Relaxed crystal structures

TaMnCo4 (F-43m), relaxed in OFR2:
{"group": "F-43m", "cell": {"a": 6.592}, "sites": [["Ta", "4a", 0, 0, 0], ["Mn", "4c", 0.25, 0.25, 0.25], ["Co", "16e", 0.6245, 0.6245, 0.6245]]}
